Relaxed surfaces of CuMnAs (P4/nmm)

Miller indices refer to the conventional cell with roughly a = 3.9 Å, c = 6.0 Å. A slab's termination, or an adsorbate's site, needn't be the most stable one. Unless it was free, the lattice is the bulk crystal's, which may come from another functional.

A (001) slab (4 As, 4 Cu and 4 Mn atoms), relaxed in r2SCAN+rVV10:
12
Lattice="3.8688 0 0 0 3.8688 0 0 0 23.9921" pbc="T T F"
Cu 0.967 0.967 7.262
As 2.902 2.902 7.279
Mn 2.902 0.967 9.004
Mn 0.967 2.902 9.004
As 0.967 0.967 10.662
Cu 2.902 2.902 10.912
Cu 0.967 0.967 13.08
As 2.902 2.902 13.33
Mn 2.902 0.967 14.988
Mn 0.967 2.902 14.988
As 0.967 0.967 16.713
Cu 2.902 2.902 16.73
